Relaxed crystal structures

W4O11 (P2/c), relaxed in r2SCAN:
{"group": "P2/c", "cell": {"a": 6.133, "b": 3.96, "c": 17.836, "beta": 97.12}, "sites": [["W", "4g", 0.9201, 0.5923, 0.3165], ["W", "4g", 0.3906, 0.4342, 0.3984], ["O", "4g", 0.2249, 0.5041, 0.2912], ["O", "4g", 0.0948, 0.517, 0.4139], ["O", "4g", 0.645, 0.513, 0.3562], ["O", "2b", 0.5, 0.5, 0], ["O", "4g", 0.9107, 0.0312, 0.318], ["O", "4g", 0.3911, 0.9948, 0.3968]]}

Re2O5 (C2/c), no spin, relaxed in r2SCAN:
{"group": "C2/c", "cell": {"a": 12.077, "b": 4.956, "c": 5.434, "beta": 106.87}, "sites": [["Re", "8f", 0.151, 0.2676, 0.3225], ["O", "4e", 0, 0.1196, 0.25], ["O", "8f", 0.1092, 0.5454, 0.5058], ["O", "8f", 0.3015, 0.4609, 0.3502]]}

W8O23(O2) (P1), relaxed in r2SCAN:
{"group": "P1", "cell": {"a": 7.363, "b": 7.453, "c": 7.851, "alpha": 90.28, "beta": 87.84, "gamma": 89.64}, "sites": [["W", "1a", 0.752, 0.03, 0.275], ["W", "1a", 0.2791, 0.9612, 0.7221], ["W", "1a", 0.7713, 0.5297, 0.2303], ["W", "1a", 0.2704, 0.4614, 0.7923], ["W", "1a", 0.7721, 0.5131, 0.7255], ["W", "1a", 0.2714, 0.47, 0.2946], ["W", "1a", 0.779, 0.0134, 0.7999], ["W", "1a", 0.2573, 0.9679, 0.2144], ["O", "1a", 0.3126, 0.2295, 0.7368], ["O", "1a", 0.7261, 0.7583, 0.2984], ["O", "1a", 0.237, 0.7296, 0.7753], ["O", "1a", 0.8117, 0.2528, 0.2155], ["O", "1a", 0.2362, 0.0009, 0.9954], ["O", "1a", 0.7954, 0.9632, 0.0183], ["O", "1a", 0.2813, 0.5037, 0.5145], ["O", "1a", 0.7628, 0.4671, 0.5072], ["O", "1a", 0.7951, 0.0619, 0.523], ["O", "1a", 0.6134, 0.1052, 0.471], ["O", "1a", 0.2902, 0.9494, 0.4998], ["O", "1a", 0.784, 0.5522, 1.0091], ["O", "1a", 0.2582, 0.4498, 0.0144], ["O", "1a", 0.0197, 0.5289, 0.2727], ["O", "1a", 0.02, 0.4505, 0.7545], ["O", "1a", 0.5118, 0.0231, 0.1977], ["O", "1a", 0.5294, 0.9531, 0.7704], ["O", "1a", 0.5214, 0.5253, 0.7726], ["O", "1a", 0.5249, 0.4573, 0.2498], ["O", "1a", 0.0253, 0.025, 0.7419], ["O", "1a", 1.013, 0.9591, 0.2735], ["O", "1a", 0.3009, 0.7294, 0.2256], ["O", "1a", 0.7376, 0.2498, 0.8105], ["O", "1a", 0.2374, 0.2318, 0.2864], ["O", "1a", 0.8098, 0.7494, 0.7214]]}

W18O53(O2) (P-1), relaxed in r2SCAN:
{"group": "P-1", "cell": {"a": 12.018, "b": 7.522, "c": 11.708, "alpha": 89.98, "beta": 90.57, "gamma": 107.54}, "sites": [["W", "2i", 0.1848, 0.0817, 0.0175], ["W", "2i", 0.5098, 0.2541, 0.9789], ["W", "2i", 0.8369, 0.427, 0.0218], ["W", "2i", 0.1758, 0.1026, 0.3503], ["W", "2i", 0.5118, 0.2662, 0.3138], ["W", "2i", 0.844, 0.411, 0.3564], ["W", "2i", 0.1759, 0.6001, 0.3116], ["W", "2i", 0.508, 0.7666, 0.3553], ["W", "2i", 0.841, 0.9076, 0.3166], ["O", "2i", 0.0289, 0.0757, 0.9635], ["O", "2i", 0.341, 0.1713, 0.0018], ["O", "2i", 0.6677, 0.3225, -0.0013], ["O", "1c", 0, 0.5, 0], ["O", "2i", 0.1851, 0.3505, -0.0052], ["O", "2i", 0.1685, 0.8369, 0.9983], ["O", "1d", 0.5, 0, 0], ["O", "1e", 0.5, 0.5, 0], ["O", "2i", 0.173, 0.093, 0.1667], ["O", "2i", 0.5001, 0.2493, 0.8292], ["O", "2i", 0.8377, 0.4132, 0.1711], ["O", "2i", 0.1581, 0.0847, 0.4995], ["O", "2i", 0.5, 0.2519, 0.1643], ["O", "2i", 0.8306, 0.4145, 0.5057], ["O", "2i", 0.1621, 0.5854, 0.1617], ["O", "2i", 0.4903, 0.7471, 0.5041], ["O", "2i", 0.8101, 0.9069, 0.1703], ["O", "2i", 0.3318, 0.1818, 0.3404], ["O", "2i", 0.6672, 0.3202, 0.3279], ["O", "2i", -0.0015, 0.5129, 0.3395], ["O", "2i", 0.3308, 0.6523, 0.327], ["O", "2i", 0.6633, 0.8462, 0.3484], ["O", "2i", -0.0024, 0.9845, 0.3199], ["O", "2i", 0.1522, 0.3303, 0.3304], ["O", "2i", 0.5049, 0.5048, 0.333], ["O", "2i", 0.82, 0.6567, 0.3347], ["O", "2i", 0.171, 0.8397, 0.3296], ["O", "2i", 0.4859, 0.9959, 0.3339], ["O", "2i", 0.8388, 0.1666, 0.3403]]}

W18O53 (P-1), relaxed in r2SCAN:
{"group": "P-1", "cell": {"a": 12.441, "b": 7.508, "c": 11.258, "alpha": 89.97, "beta": 89.69, "gamma": 107.58}, "sites": [["W", "2i", 0.1969, 0.0983, 0.0052], ["W", "2i", 0.5227, 0.2613, 1.0071], ["W", "2i", 0.8423, 0.4212, 0.0036], ["W", "2i", 0.1896, 0.0956, 0.3401], ["W", "2i", 0.5228, 0.2571, 0.3425], ["W", "2i", 0.8565, 0.4289, 0.3384], ["W", "2i", 0.1901, 0.5941, 0.3302], ["W", "2i", 0.5248, 0.7598, 0.3246], ["W", "2i", 0.8581, 0.9279, 0.3262], ["O", "2i", 0.3426, 0.1714, -0.0003], ["O", "2i", 0.6733, 0.3367, 0.002], ["O", "1c", 0, 0.5, 0], ["O", "2i", 0.1661, 0.3299, 0.0004], ["O", "2i", 0.1661, 0.8362, 0.0004], ["O", "1d", 0.5, 0, 0], ["O", "1e", 0.5, 0.5, 0], ["O", "2i", 0.1621, 0.0809, 0.1643], ["O", "2i", 0.5049, 0.2527, 0.8362], ["O", "2i", 0.8343, 0.4168, 0.1666], ["O", "2i", 0.173, 0.0868, 0.5035], ["O", "2i", 0.5061, 0.2528, 0.1687], ["O", "2i", 0.8362, 0.4185, 0.5015], ["O", "2i", 0.1672, 0.5835, 0.165], ["O", "2i", 0.505, 0.7527, 0.4964], ["O", "2i", 0.8512, 0.9253, 0.1577], ["O", "2i", 0.3366, 0.1756, 0.33], ["O", "2i", 0.6701, 0.3264, 0.3401], ["O", "2i", 1.0032, 0.509, 0.3322], ["O", "2i", 0.3368, 0.6602, 0.3329], ["O", "2i", 0.6721, 0.8426, 0.3188], ["O", "2i", 1.0044, 0.9942, 0.3387], ["O", "2i", 0.1648, 0.3318, 0.3329], ["O", "2i", 0.509, 0.5037, 0.3333], ["O", "2i", 0.8319, 0.6663, 0.3302], ["O", "2i", 0.1744, 0.8374, 0.333], ["O", "2i", 0.4994, 0.9986, 0.3334], ["O", "2i", 0.8413, 0.1698, 0.3307]]}

W14O41(O2) (P-1), relaxed in r2SCAN:
{"group": "P-1", "cell": {"a": 26.965, "b": 7.51, "c": 3.932, "alpha": 89.95, "beta": 90.66, "gamma": 97.15}, "sites": [["W", "2i", 0.0831, 0.04, 0.0348], ["W", "2i", 0.2231, 0.1419, 0.9086], ["W", "2i", 0.3644, 0.1756, 0.0541], ["W", "2i", 0.5062, 0.2526, 0.9369], ["W", "2i", 0.6478, 0.33, 0.0743], ["W", "2i", 0.789, 0.364, 0.9582], ["W", "2i", 0.9299, 0.4632, 0.0778], ["O", "2i", 0.0138, 0.0695, 0.9051], ["O", "2i", 0.0824, 0.052, 0.4773], ["O", "2i", 0.2209, 0.1319, 0.464], ["O", "2i", 0.3612, 0.1826, 0.4983], ["O", "2i", 0.5028, 0.2516, 0.4923], ["O", "2i", 0.6446, 0.3192, 0.5185], ["O", "2i", 0.7864, 0.3723, 0.5137], ["O", "2i", 0.9304, 0.4521, 0.522], ["O", "2i", 0.1502, 0.0804, -0.0332], ["O", "2i", 0.2901, 0.1649, -0.0239], ["O", "2i", 0.4312, 0.2153, 0.0004], ["O", "2i", 0.573, 0.2807, -0.0006], ["O", "2i", 0.7148, 0.3543, 0.0202], ["O", "2i", 0.8568, 0.3977, 0.0158], ["O", "1c", 0, 0.5, 0], ["O", "2i", 0.0814, 0.3084, 0.975], ["O", "2i", 0.0723, 0.7975, -0.0199], ["O", "2i", 0.2146, 0.3782, -0.0301], ["O", "2i", 0.2198, 0.8781, -0.0211], ["O", "2i", 0.3597, 0.4336, -0.0135], ["O", "2i", 0.3571, 0.9314, -0.0062], ["O", "1d", 0.5, 0, 0], ["O", "1e", 0.5, 0.5, 0]]}
